Relaxed structures from a DFT study of Sb on As's site at the intrinsic stacking fault on (111) in InAs (F-43m)

They can include metastable forms, forms that only their symmetry keeps from distorting, and reference structures, such as a clean host or a free molecule. Many lattices were held, and may come from another functional. Learned potentials proposed many of the starting structures, and made any amorphous part.

A periodic cell with the fault and a point defect at one site (95 As, 96 In and 1 Sb atoms), relaxed in r2SCAN:
192
Lattice="13.0058 -7.5089 0 0 15.0178 0 0 0 28.3332" pbc="T T T"
As 6.496 -3.751 2.639
As 10.838 -3.755 2.641
As 0 -0.001 2.644
As 4.336 0 2.641
As 8.671 0 2.648
As 2.168 3.754 2.641
As 6.51 3.758 2.639
As 10.839 3.753 2.641
As 0 7.501 2.639
As 4.335 7.509 2.648
As 8.67 7.509 2.641
As 2.167 11.262 2.641
In 8.664 -5.002 3.513
In 2.169 -1.253 3.523
In 6.502 -1.25 3.529
In 10.838 -1.254 3.529
In 0 2.504 3.523
In 4.342 2.506 3.514
In 8.673 2.503 3.529
In 2.169 6.255 3.529
In 6.505 6.259 3.529
In 10.837 6.257 3.523
In 0 10.004 3.513
In 4.334 10.012 3.529
As 8.658 -4.998 6.164
As 2.168 -1.252 6.176
As 6.5 -1.25 6.184
As 10.839 -1.255 6.184
As 0.001 2.503 6.176
As 4.35 2.511 6.165
As 8.674 2.505 6.184
As 2.168 6.253 6.184
As 6.507 6.259 6.184
As 10.839 6.257 6.176
As 0.001 9.996 6.165
As 4.333 10.013 6.184
In 10.824 -6.249 7.036
In 2.184 1.26 7.035
In 0.001 12.497 7.036
In 4.333 -2.501 7.069
In 8.669 -2.502 7.064
In 10.84 1.249 7.065
In 6.507 1.253 7.065
In 0.001 5.002 7.069
In 4.34 5.007 7.065
In 8.675 5.008 7.069
In 2.168 8.757 7.065
In 6.502 8.763 7.064
As 10.819 -6.245 9.683
As 4.334 -2.502 9.724
As 8.668 -2.504 9.719
As 10.842 1.249 9.719
As 2.19 1.263 9.682
As 6.504 1.255 9.719
As 0.001 5.003 9.724
As 4.34 5.005 9.719
As 8.675 5.007 9.724
As 2.165 8.758 9.719
As 6.503 8.763 9.719
As 0.001 12.491 9.683
In 0.002 0.001 10.471
In 6.501 -3.753 10.614
In 10.836 -3.755 10.608
In 4.337 0.002 10.608
In 8.671 0 10.602
In 2.172 3.753 10.608
In 6.507 3.757 10.614
In 10.843 3.752 10.608
In 0.001 7.506 10.614
In 4.336 7.509 10.602
In 8.672 7.512 10.608
In 2.166 11.261 10.609
As 6.494 -3.75 13.277
As 10.816 -3.722 13.272
As 4.375 0.002 13.272
As 8.671 -0.001 13.263
As 10.82 3.719 13.272
As 2.189 3.787 13.272
As 6.511 3.759 13.276
As -0.001 7.499 13.277
As 4.335 7.508 13.264
As 8.63 7.512 13.272
As 2.185 11.227 13.273
Sb -0.001 15.017 13.267
In 10.729 -6.195 14.206
In 4.327 -2.499 14.169
In 8.651 -2.488 14.165
In 10.832 1.226 14.166
In 2.275 1.313 14.206
In 6.527 1.258 14.165
In 13.004 4.879 14.208
In 0 4.998 14.169
In 4.354 5.022 14.165
In 8.676 5.01 14.169
In 2.173 8.734 14.165
In 6.478 8.768 14.166
As 4.33 -2.5 16.831
As 8.666 -2.5 16.828
As 10.838 1.245 16.828
As 6.508 1.254 16.828
As 0.001 4.999 16.831
As 4.34 5.009 16.828
As 8.676 5.009 16.831
As 2.168 8.755 16.828
As 6.498 8.763 16.828
As 10.818 -6.246 16.858
As 2.188 1.263 16.858
As 0 12.492 16.859
In 6.5 -3.752 17.71
In 10.833 -3.743 17.726
In 0 0.001 17.685
In 4.349 0 17.726
In 8.671 0 17.716
In 10.832 3.743 17.726
In 2.175 3.766 17.726
In 6.507 3.757 17.71
In 0.001 7.504 17.71
In 4.336 7.509 17.715
In 8.658 7.508 17.726
In 2.175 11.252 17.727
As 0 0 20.346
As 6.503 -3.755 20.365
As 10.837 -3.75 20.376
As 4.34 -0.002 20.376
As 8.671 -0.001 20.369
As 2.169 3.759 20.376
As 6.503 3.754 20.365
As 10.835 3.751 20.376
As 0 7.508 20.365
As 4.335 7.508 20.369
As 8.666 7.507 20.376
As 2.171 11.259 20.376
In 2.165 -1.25 21.243
In 0 2.499 21.244
In 10.842 6.259 21.244
In 8.669 -5.005 21.252
In 6.507 -1.254 21.255
In 10.839 -1.247 21.254
In 4.337 2.504 21.251
In 8.667 2.501 21.254
In 2.168 6.262 21.255
In 6.5 6.255 21.254
In 0 10.009 21.251
In 4.34 10.009 21.254
As 8.67 -5.006 23.906
As 2.165 -1.251 23.899
As 6.504 -1.252 23.907
As 10.838 -1.251 23.907
As 0 2.5 23.899
As 4.336 2.503 23.906
As 8.67 2.502 23.907
As 2.168 6.258 23.907
As 6.502 6.256 23.907
As 10.841 6.258 23.899
As 0 10.01 23.906
As 4.336 10.011 23.907
In 10.839 -6.258 24.785
In 4.333 -2.502 24.782
In 8.672 -2.503 24.79
In 2.168 1.251 24.785
In 6.503 1.251 24.79
In 10.838 1.252 24.789
In 0.001 5.003 24.782
In 4.335 5.006 24.789
In 8.673 5.007 24.782
In 2.169 8.761 24.789
In 6.504 8.759 24.789
In 0 12.514 24.785
As 10.839 -6.258 27.439
As 4.333 -2.502 27.435
As 8.67 -2.503 27.443
As 2.168 1.25 27.439
As 6.504 1.251 27.443
As 10.839 1.25 27.443
As 0.001 5.002 27.435
As 4.337 5.006 27.443
As 8.674 5.007 27.435
As 2.168 8.759 27.442
As 6.503 8.76 27.443
As 0.001 12.515 27.439
In 6.5 -3.753 28.32
In 10.839 -3.755 28.321
In 0.001 -0.001 28.323
In 4.336 0 28.321
In 8.671 0 28.327
In 2.169 3.754 28.321
In 6.508 3.756 28.32
In 10.839 3.754 28.321
In 0.001 7.504 28.319
In 4.336 7.509 28.326
In 8.672 7.508 28.321
In 2.169 11.263 28.321

A periodic cell with the fault and a point defect at one site (95 As, 96 In and 1 Sb atoms), relaxed in r2SCAN:
192
Lattice="13.0058 -7.5089 0 0 15.0178 0 0 0 28.3332" pbc="T T T"
In 6.501 3.753 -0.002
As 6.502 -3.754 2.644
As 10.839 -3.755 2.649
As 0 0 2.646
As 4.336 0 2.645
As 8.67 0.001 2.644
As 2.168 3.754 2.645
As 10.84 3.755 2.644
As 0 7.507 2.644
As 4.336 7.508 2.644
As 8.672 7.51 2.644
As 2.168 11.264 2.649
As 6.503 3.754 2.65
In 8.669 -5.005 3.526
In 2.169 -1.25 3.53
In 6.504 -1.251 3.528
In 10.837 -1.25 3.526
In 0.002 2.503 3.53
In 4.335 2.502 3.529
In 8.673 2.504 3.526
In 2.169 6.257 3.528
In 6.505 6.259 3.526
In 10.839 6.257 3.528
In 0.001 10.01 3.526
In 4.336 10.01 3.526
As 8.667 -5.004 6.179
As 2.168 -1.251 6.183
As 6.503 -1.251 6.182
As 10.835 -1.25 6.179
As 0.001 2.502 6.183
As 4.335 2.502 6.182
As 8.675 2.505 6.18
As 2.168 6.257 6.182
As 6.507 6.259 6.18
As 10.839 6.257 6.182
As 0 10.007 6.179
As 4.336 10.007 6.179
In 10.835 -6.254 7.058
In 8.671 -2.503 7.066
In 13.002 -2.501 7.058
In 2.169 1.252 7.069
In 6.507 1.254 7.058
In 10.839 1.251 7.067
In 4.34 5.008 7.058
In 8.672 5.007 7.066
In 2.169 8.76 7.066
In 6.503 8.76 7.067
In 0.001 12.51 7.058
In 4.335 12.51 7.058
As 10.829 -6.253 9.709
As 8.672 -2.504 9.72
As 12.998 -2.498 9.709
As 2.168 1.251 9.721
As 6.512 1.256 9.709
As 10.839 1.251 9.72
As 4.344 5.011 9.709
As 8.67 5.005 9.72
As 2.168 8.761 9.72
As 6.503 8.76 9.72
As -0.001 12.504 9.709
As 4.336 12.505 9.709
In 6.505 -3.755 10.608
In 10.839 -3.755 10.61
In 4.349 -0.008 10.578
In 8.672 -0.001 10.608
In 2.168 3.77 10.578
In 6.503 3.754 10.611
In 10.837 3.754 10.608
In 0.001 7.51 10.608
In 4.336 7.51 10.608
In 8.67 7.507 10.608
In 12.993 7.501 10.578
In 2.168 11.264 10.61
As 4.355 -0.012 13.233
As 2.168 3.777 13.233
As 12.985 7.497 13.233
As 6.505 -3.755 13.27
As 10.841 -3.757 13.274
As 8.672 -0.003 13.269
As 6.499 3.752 13.275
As 10.835 3.754 13.269
As 0.001 7.51 13.27
As 4.334 7.511 13.269
As 8.669 7.506 13.269
As 2.167 11.267 13.274
In 2.167 1.251 14.026
In 4.338 -2.502 14.158
In 8.672 -2.505 14.16
In 6.503 1.247 14.158
In 10.837 1.25 14.156
In 0.003 5.007 14.159
In 4.331 5.008 14.158
In 8.668 5.004 14.161
In 13.001 5.007 14.158
In 2.167 8.763 14.16
In 6.502 8.76 14.156
In 10.837 8.755 14.158
As 8.679 -2.508 16.823
As 12.99 -2.468 16.823
As 6.542 1.248 16.822
Sb 2.167 1.251 16.823
As 10.838 1.251 16.818
As 4.352 5.041 16.822
As 8.663 5.002 16.823
As 12.984 4.974 16.822
As 2.168 8.77 16.823
As 6.503 8.761 16.818
As 10.799 8.757 16.822
As 4.357 12.483 16.822
In 10.845 -3.758 17.71
In 8.693 -0.009 17.71
In 13.003 0.024 17.71
In 10.819 3.739 17.71
In 6.497 3.751 17.71
In 4.339 7.534 17.711
In 8.648 7.5 17.71
In 6.523 11.249 17.71
In 2.168 11.271 17.709
In 4.443 -0.061 17.755
In 2.169 3.879 17.755
In 12.898 7.446 17.755
As 6.508 -3.755 20.366
As 10.837 -3.754 20.363
As 4.356 -0.012 20.399
As 8.674 -0.004 20.366
As 2.168 3.779 20.399
As 6.503 3.755 20.363
As 10.832 3.754 20.366
As 0.001 7.514 20.366
As 4.333 7.514 20.366
As 8.667 7.505 20.366
As 12.985 7.497 20.399
As 2.167 11.263 20.363
In 13.002 -5.003 21.248
In 10.842 -1.25 21.249
In 4.338 2.505 21.248
In 8.669 2.499 21.249
In 13.002 2.507 21.249
In 6.498 6.259 21.249
In 4.338 10.016 21.249
In 8.672 10.007 21.249
In 2.168 13.762 21.248
In 6.52 -1.261 21.275
In 10.821 6.248 21.275
In 2.168 6.278 21.275
As 8.672 -5.008 23.904
As 2.167 -1.251 23.904
As 6.511 -1.256 23.924
As 10.841 -1.252 23.904
As 0 2.503 23.903
As 4.335 2.503 23.904
As 8.668 2.501 23.904
As 2.167 6.268 23.924
As 6.5 6.257 23.904
As 10.829 6.253 23.924
As -0.001 10.014 23.904
As 4.336 10.015 23.904
In 10.839 -6.257 24.79
In 4.334 -2.502 24.79
In 8.68 -2.508 24.796
In 2.168 1.252 24.787
In 6.502 1.252 24.79
In 10.838 1.252 24.786
In 0 5.005 24.79
In 4.335 5.006 24.79
In 8.662 5.001 24.796
In 2.168 8.771 24.796
In 6.503 8.76 24.786
In 0.001 12.515 24.79
As 10.839 -6.257 27.443
As 4.335 -2.503 27.444
As 8.674 -2.505 27.448
As 2.168 1.252 27.441
As 6.503 1.252 27.444
As 10.839 1.252 27.44
As 0 5.006 27.443
As 4.336 5.005 27.443
As 8.667 5.004 27.448
As 2.168 8.765 27.448
As 6.503 8.761 27.44
As 0.001 12.515 27.443
In 6.503 -3.754 28.324
In 10.841 -3.756 28.33
In 0.001 0 28.326
In 4.335 0.001 28.325
In 8.671 0.001 28.323
In 2.168 3.754 28.325
In 10.839 3.754 28.323
In 0 7.509 28.324
In 4.336 7.509 28.323
In 8.671 7.51 28.323
In 2.168 11.267 28.33

A periodic cell with the fault and a point defect at one site (95 As, 96 In and 1 Sb atoms), relaxed in r2SCAN:
192
Lattice="13.0058 -7.5089 0 0 15.0178 0 0 0 28.3332" pbc="T T T"
As 6.501 -3.753 2.644
As 10.825 -3.746 2.625
As 0 0 2.639
As 4.336 0 2.638
As 8.669 0.002 2.643
As 2.168 3.755 2.638
As 6.517 3.762 2.625
As 10.841 3.755 2.643
As 0 7.507 2.644
As 4.336 7.507 2.643
As 8.673 7.511 2.643
As 2.168 11.248 2.625
In 8.67 -5.004 3.526
In 12.99 -4.996 3.499
In 6.502 -1.25 3.526
In 10.836 -1.25 3.526
In 4.352 2.513 3.499
In 8.673 2.505 3.526
In 2.168 6.256 3.527
In 6.506 6.259 3.526
In 10.84 6.259 3.527
In 0.001 10.01 3.526
In 4.335 10.009 3.526
In 2.168 13.748 3.499
As 12.985 -4.993 6.147
As 4.358 2.517 6.147
As 2.169 13.741 6.147
As 8.672 -5.005 6.181
As 6.507 -1.253 6.183
As 10.839 -1.252 6.181
As 8.67 2.504 6.181
As 2.168 6.262 6.183
As 6.504 6.256 6.181
As 10.836 6.256 6.183
As 0.002 10.013 6.181
As 4.334 10.013 6.181
In 2.169 1.252 6.927
In 4.34 -2.501 7.066
In 8.675 -2.504 7.071
In 6.504 1.248 7.066
In 10.839 1.252 7.059
In 0.004 5.009 7.066
In 4.334 5.01 7.066
In 8.67 5.005 7.071
In 13.004 5.008 7.066
In 2.168 8.765 7.071
In 6.503 8.761 7.059
In 10.838 8.758 7.066
As 8.677 -2.506 9.726
As 12.986 -2.47 9.722
Sb 2.168 1.252 9.715
As 6.543 1.253 9.722
As 10.839 1.252 9.713
As 4.356 5.04 9.722
As 8.665 5.003 9.725
As 12.987 4.972 9.722
As 2.168 8.768 9.726
As 6.503 8.761 9.713
As 10.799 8.762 9.722
As 4.354 12.481 9.722
In 10.842 -3.756 10.622
In 8.695 -0.006 10.615
In 13.001 0.023 10.615
In 10.821 3.738 10.614
In 6.5 3.753 10.622
In 4.342 7.533 10.614
In 8.648 7.503 10.614
In 6.52 11.247 10.615
In 2.168 11.268 10.622
In 4.444 -0.061 10.654
In 2.169 3.88 10.654
In 12.898 7.447 10.654
As 6.507 -3.757 13.278
As 10.841 -3.757 13.283
As 4.356 -0.012 13.306
As 8.675 -0.002 13.277
As 2.167 3.778 13.306
As 6.499 3.752 13.283
As 10.834 3.752 13.277
As -0.001 7.513 13.278
As 4.335 7.513 13.277
As 8.666 7.507 13.277
As 12.985 7.497 13.306
As 2.167 11.267 13.283
In 2.167 1.251 14.137
In 8.672 -2.505 14.167
In 12.998 -2.494 14.181
In 6.515 1.252 14.182
In 10.837 1.251 14.169
In 4.342 5.016 14.182
In 8.668 5.004 14.167
In 13 4.994 14.182
In 2.167 8.763 14.167
In 6.502 8.76 14.169
In 10.824 8.761 14.181
In 4.34 12.503 14.181
As 10.833 -6.255 16.839
As 8.669 -2.502 16.829
As 13.001 -2.501 16.839
As 2.167 1.251 16.806
As 6.508 1.254 16.84
As 10.838 1.252 16.83
As 4.34 5.009 16.84
As 8.672 5.007 16.829
As 2.168 8.759 16.829
As 6.503 8.76 16.83
As 0 12.509 16.84
As 4.335 12.509 16.839
In 6.505 -3.756 17.715
In 10.834 -3.752 17.719
In 0.003 0.002 17.703
In 4.333 0.002 17.702
In 8.674 -0.001 17.716
In 2.168 3.751 17.703
In 6.508 3.757 17.718
In 10.836 3.753 17.716
In 0 7.512 17.715
In 4.336 7.512 17.716
In 8.668 7.508 17.716
In 2.168 11.258 17.719
As 6.503 -3.756 20.367
As 10.837 -3.754 20.371
As 0.002 0.001 20.359
As 4.333 0.001 20.357
As 8.671 -0.001 20.368
As 2.167 3.752 20.358
As 6.503 3.755 20.37
As 10.837 3.753 20.368
As -0.001 7.51 20.367
As 4.335 7.51 20.368
As 8.669 7.508 20.368
As 2.167 11.262 20.371
In 2.168 -1.25 21.246
In 6.5 -1.25 21.242
In 0.001 2.502 21.246
In 4.334 2.502 21.245
In 2.167 6.254 21.243
In 10.84 6.259 21.243
In 8.67 -5.007 21.251
In 10.839 -1.251 21.251
In 8.671 2.502 21.251
In 6.502 6.258 21.251
In -0.001 10.012 21.251
In 4.336 10.012 21.251
As 8.669 -5.006 23.904
As 2.167 -1.251 23.9
As 6.5 -1.25 23.896
As 10.838 -1.251 23.904
As 0.001 2.502 23.9
As 4.334 2.502 23.9
As 8.671 2.503 23.904
As 2.167 6.254 23.896
As 6.503 6.258 23.904
As 10.841 6.259 23.896
As -0.001 10.011 23.904
As 4.336 10.011 23.904
In 10.838 -6.257 24.782
In 4.335 -2.502 24.782
In 8.667 -2.501 24.78
In 2.168 1.252 24.785
In 6.502 1.251 24.782
In 10.838 1.252 24.788
In 0 5.005 24.782
In 4.335 5.006 24.782
In 8.675 5.008 24.78
In 2.168 8.756 24.78
In 6.503 8.76 24.788
In 0 12.515 24.782
As 10.839 -6.256 27.436
As 4.335 -2.503 27.436
As 8.664 -2.499 27.433
As 2.168 1.252 27.439
As 6.503 1.252 27.435
As 10.839 1.252 27.442
As 0 5.006 27.436
As 4.336 5.006 27.435
As 8.678 5.01 27.432
As 2.168 8.753 27.433
As 6.503 8.761 27.442
As 0.001 12.515 27.435
In 6.502 -3.754 28.323
In 10.832 -3.75 28.308
In -0.001 0 28.319
In 4.337 0 28.318
In 8.67 0.002 28.322
In 2.168 3.756 28.318
In 6.511 3.759 28.307
In 10.841 3.756 28.322
In 0 7.508 28.323
In 4.337 7.507 28.322
In 8.673 7.511 28.322
In 2.168 11.256 28.308

A periodic cell with the fault and a point defect at one site (95 As, 96 In and 1 Sb atoms), relaxed in r2SCAN:
192
Lattice="13.0058 -7.5089 0 0 15.0178 0 0 0 28.3332" pbc="T T T"
As 6.51 -3.758 2.646
As 10.82 -3.721 2.645
Sb -0.001 0.001 2.643
As 4.374 0 2.645
As 8.67 0.001 2.637
As 10.818 3.722 2.645
As 2.186 3.789 2.645
As 6.496 3.751 2.646
As 0 7.517 2.646
As 4.335 7.51 2.637
As 8.632 7.509 2.645
As 2.187 11.231 2.644
In 8.675 -5.007 3.536
In 6.526 -1.259 3.533
In 10.834 -1.227 3.532
In 4.331 2.502 3.535
In 8.653 2.488 3.532
In 2.172 6.282 3.533
In 6.48 6.251 3.532
In 0 10.017 3.535
In 4.354 9.998 3.533
In 2.275 -1.312 3.575
In 0 2.628 3.576
In 10.731 6.196 3.576
As 8.669 -5.004 6.189
As 2.188 -1.263 6.22
As 6.507 -1.255 6.189
As 10.84 -1.245 6.189
As 0 2.528 6.221
As 4.336 2.504 6.189
As 8.665 2.503 6.189
As 10.818 6.246 6.221
As 2.166 6.264 6.189
As 6.499 6.254 6.189
As 0 10.011 6.189
As 4.341 10.011 6.189
In 10.835 -6.254 7.07
In 4.352 -2.512 7.097
In 8.675 -2.5 7.073
In 6.502 1.248 7.073
In 2.171 1.254 7.071
In 10.834 1.256 7.073
In 0 5.027 7.097
In 4.331 5.009 7.073
In 8.654 4.997 7.097
In 2.172 8.764 7.073
In 6.504 8.756 7.073
In 0.001 12.512 7.071
As 10.838 -6.257 9.725
As 4.344 -2.507 9.744
As 8.673 -2.502 9.727
As 2.168 1.252 9.726
As 6.502 1.25 9.727
As 10.837 1.254 9.727
As 0 5.017 9.745
As 4.333 5.007 9.727
As 8.662 5.002 9.744
As 2.169 8.763 9.727
As 6.504 8.759 9.727
As 0 12.516 9.726
In 6.511 -3.758 10.623
In 10.838 -3.754 10.616
In 0 0.001 10.613
In 4.335 0.001 10.616
In 8.671 0.001 10.615
In 2.168 3.755 10.616
In 6.495 3.751 10.623
In 10.839 3.756 10.616
In 0 7.52 10.623
In 4.336 7.51 10.615
In 8.671 7.51 10.616
In 2.167 11.265 10.616
As 6.506 -3.756 13.282
As 10.837 -3.754 13.276
As 0 0.001 13.275
As 4.335 0.001 13.277
As 8.67 0.001 13.276
As 2.168 3.754 13.277
As 6.5 3.753 13.282
As 10.839 3.755 13.276
As 0 7.513 13.283
As 4.335 7.509 13.276
As 8.671 7.51 13.276
As 2.167 11.264 13.277
In 10.838 -6.257 14.164
In 4.334 -2.503 14.16
In 8.672 -2.501 14.166
In 6.502 1.25 14.166
In 2.166 1.252 14.164
In 10.836 1.253 14.166
In -0.001 5.006 14.16
In 4.333 5.007 14.166
In 8.67 5.006 14.16
In 2.169 8.762 14.166
In 6.502 8.758 14.166
In -0.001 12.516 14.164
As 10.839 -6.256 16.824
As 4.334 -2.501 16.82
As 8.671 -2.501 16.826
As 2.168 1.252 16.824
As 6.504 1.252 16.826
As 10.838 1.252 16.826
As 0 5.005 16.82
As 4.335 5.008 16.826
As 8.672 5.008 16.82
As 2.169 8.761 16.826
As 6.503 8.761 16.826
As 0 12.516 16.824
In 6.501 -3.752 17.702
In 10.839 -3.753 17.705
In 0.001 0.001 17.706
In 4.336 0.001 17.705
In 8.671 0.001 17.709
In 2.168 3.756 17.705
In 6.506 3.757 17.702
In 10.838 3.756 17.705
In 0.001 7.507 17.702
In 4.336 7.51 17.709
In 8.671 7.51 17.705
In 2.169 11.265 17.705
As 6.497 -3.75 20.355
As 10.838 -3.753 20.357
As 0 0.001 20.36
As 4.336 0.001 20.357
As 8.671 0.001 20.362
As 2.168 3.756 20.357
As 6.509 3.759 20.355
As 10.838 3.755 20.357
As 0 7.503 20.355
As 4.335 7.51 20.362
As 8.67 7.51 20.357
As 2.168 11.264 20.357
In 8.665 -5.002 21.23
In 2.169 -1.251 21.24
In 10.838 -1.252 21.244
In 6.502 -1.249 21.244
In 0 2.505 21.24
In 4.341 2.507 21.23
In 8.673 2.504 21.243
In 2.168 6.257 21.244
In 6.504 6.26 21.244
In 10.837 6.258 21.24
In 0 10.006 21.23
In 4.334 10.013 21.244
As 8.658 -4.998 23.881
As 2.168 -1.251 23.893
As 10.838 -1.253 23.899
As 6.502 -1.25 23.898
As 0 2.504 23.893
As 4.348 2.511 23.881
As 8.672 2.504 23.898
As 2.168 6.256 23.898
As 6.504 6.259 23.899
As 10.838 6.258 23.893
As 0 9.998 23.881
As 4.334 10.013 23.899
In 10.823 -6.248 24.755
In 4.334 -2.501 24.78
In 8.669 -2.502 24.781
In 2.183 1.261 24.755
In 6.505 1.253 24.781
In 10.839 1.25 24.781
In 0 5.005 24.78
In 4.337 5.007 24.781
In 8.673 5.008 24.78
In 2.168 8.759 24.781
In 6.502 8.762 24.781
In 0 12.498 24.755
As 10.817 -6.244 27.403
As 4.338 -2.504 27.436
As 8.671 -2.504 27.436
As 2.189 1.265 27.403
As 6.502 1.253 27.436
As 10.839 1.253 27.436
As 0 5.01 27.436
As 4.335 5.005 27.436
As 8.668 5.005 27.436
As 2.167 8.762 27.436
As 6.504 8.761 27.436
As 0 12.49 27.403
In 0 0.001 28.186
In 6.505 -3.755 28.324
In 10.842 -3.751 28.321
In 4.336 -0.003 28.321
In 8.671 0.001 28.315
In 2.164 3.758 28.321
In 6.501 3.754 28.324
In 10.834 3.757 28.321
In 0 7.513 28.324
In 4.335 7.509 28.315
In 8.67 7.506 28.321
In 2.172 11.266 28.32

A periodic cell with the fault and a point defect at one site (95 As, 96 In and 1 Sb atoms), relaxed in r2SCAN:
192
Lattice="13.0058 -7.5089 0 0 15.0178 0 0 0 28.3332" pbc="T T T"
In 4.442 -0.062 0.037
In 2.168 3.881 0.037
In 12.895 7.445 0.036
As 10.836 -3.753 2.65
As 8.673 -0.003 2.65
As 10.835 3.755 2.649
As 0.001 7.513 2.65
As 4.334 7.513 2.65
As 8.669 7.507 2.649
As 2.168 11.261 2.649
As 6.506 -3.755 2.65
As 4.354 -0.01 2.683
As 2.167 3.778 2.683
As 6.505 3.756 2.65
As 12.986 7.498 2.682
In 13.002 -5.003 3.532
In 10.841 -1.249 3.534
In 4.339 2.506 3.533
In 8.672 2.5 3.534
In 13.003 2.505 3.534
In 6.5 6.261 3.534
In 4.339 10.014 3.534
In 8.67 10.009 3.534
In 2.168 13.762 3.532
In 6.519 -1.26 3.559
In 10.822 6.249 3.559
In 2.168 6.277 3.559
As 8.672 -5.007 6.189
As 2.168 -1.251 6.188
As 6.511 -1.255 6.208
As 10.84 -1.252 6.189
As 0 2.503 6.188
As 4.335 2.503 6.189
As 8.669 2.502 6.188
As 2.168 6.267 6.208
As 6.502 6.257 6.188
As 10.831 6.254 6.208
As 0 10.014 6.188
As 4.336 10.015 6.188
In 10.839 -6.256 7.074
In 4.335 -2.502 7.074
In 8.679 -2.507 7.08
In 2.168 1.252 7.071
In 6.503 1.253 7.074
In 10.838 1.252 7.069
In 0 5.005 7.074
In 4.336 5.006 7.074
In 8.664 5.002 7.08
In 2.168 8.77 7.08
In 6.503 8.761 7.069
In 0.001 12.515 7.074
As 10.839 -6.256 9.727
As 4.334 -2.502 9.727
As 8.673 -2.504 9.731
As 2.168 1.252 9.725
As 6.502 1.253 9.727
As 10.838 1.251 9.722
As 0 5.005 9.727
As 4.336 5.005 9.727
As 8.668 5.005 9.731
As 2.168 8.764 9.731
As 6.503 8.761 9.722
As 0.001 12.515 9.727
In 6.503 -3.755 10.612
In 10.84 -3.755 10.618
In 0.001 0 10.614
In 4.335 0.001 10.613
In 8.672 0.001 10.611
In 2.168 3.754 10.613
In 6.502 3.754 10.618
In 10.839 3.754 10.611
In 0 7.509 10.612
In 4.337 7.509 10.611
In 8.671 7.51 10.611
In 2.168 11.266 10.618
As 10.838 -3.755 13.278
As 0 0 13.274
As 4.335 0 13.274
As 8.671 0.001 13.272
As 13.005 -0.001 13.273
As 2.168 3.754 13.274
As 6.503 3.755 13.278
As 10.839 3.753 13.272
As 4.337 7.509 13.272
As 8.67 7.51 13.272
As 2.167 11.263 13.278
As 6.502 11.262 13.273
In 4.336 -2.503 14.16
In 8.668 -2.502 14.157
In 2.167 1.251 14.162
In 6.503 1.25 14.16
In 10.838 1.251 14.161
In 0 5.006 14.161
In 4.334 5.007 14.16
In 8.673 5.007 14.157
In 13.004 5.005 14.16
In 2.167 8.757 14.157
In 6.502 8.76 14.161
In 10.837 8.759 14.16
As 10.838 -6.257 16.821
As 4.336 -2.503 16.821
As 8.665 -2.5 16.817
As 2.168 1.252 16.823
As 6.504 1.252 16.821
As 10.838 1.252 16.823
As 0 5.006 16.821
As 4.336 5.007 16.82
As 8.676 5.009 16.817
As 2.168 8.754 16.817
As 6.503 8.761 16.823
As 0 12.514 16.821
In 6.503 -3.754 17.705
In 10.833 -3.751 17.692
In -0.001 0 17.702
In 4.337 0 17.702
In 8.671 0.001 17.705
In 2.168 3.756 17.702
In 6.509 3.758 17.692
In 10.84 3.755 17.704
In 0 7.508 17.705
In 4.337 7.509 17.705
In 8.672 7.51 17.704
In 2.168 11.257 17.692
As 10.826 -3.747 20.343
As 6.516 3.763 20.343
As 2.168 11.25 20.343
As 6.502 -3.754 20.359
As -0.001 0 20.355
As 4.336 0.001 20.354
As 8.669 0.002 20.359
As 2.168 3.755 20.354
As 10.84 3.755 20.358
As 0 7.507 20.359
As 4.336 7.507 20.359
As 8.672 7.511 20.358
In 8.67 -5.005 21.241
In 12.992 -4.997 21.216
In 6.502 -1.25 21.24
In 10.837 -1.25 21.241
In 4.351 2.513 21.216
In 8.673 2.504 21.241
In 2.168 6.256 21.24
In 6.505 6.26 21.241
In 10.839 6.258 21.24
In 0.001 10.011 21.241
In 4.336 10.01 21.241
In 2.168 13.75 21.216
As 8.671 -5.005 23.896
As 12.985 -4.993 23.865
As 6.505 -1.252 23.896
As 10.838 -1.252 23.896
As 4.357 2.516 23.865
As 8.67 2.504 23.896
As 2.168 6.261 23.896
As 6.503 6.257 23.896
As 10.836 6.256 23.896
As 0.001 10.013 23.896
As 4.335 10.013 23.896
As 2.169 13.744 23.864
In 2.17 1.253 24.651
In 4.339 -2.501 24.781
In 8.673 -2.503 24.784
In 6.505 1.248 24.781
In 10.838 1.252 24.776
In 0.003 5.009 24.782
In 4.333 5.01 24.781
In 8.669 5.005 24.784
In 13.003 5.008 24.78
In 2.169 8.764 24.784
In 6.503 8.76 24.776
In 10.838 8.757 24.781
As 8.676 -2.506 27.438
As 12.987 -2.469 27.438
Sb 2.166 1.252 27.44
As 6.54 1.252 27.438
As 10.837 1.252 27.431
As 4.355 5.039 27.438
As 8.665 5.003 27.439
As 12.987 4.972 27.437
As 2.167 8.767 27.438
As 6.502 8.761 27.432
As 10.8 8.761 27.438
As 4.354 12.483 27.438
In 10.841 -3.755 28.33
In 8.692 -0.008 28.327
In 13.001 0.024 28.327
In 10.82 3.739 28.326
In 6.501 3.753 28.33
In 4.339 7.532 28.327
In 8.648 7.502 28.326
In 6.521 11.249 28.327
In 2.168 11.267 28.329
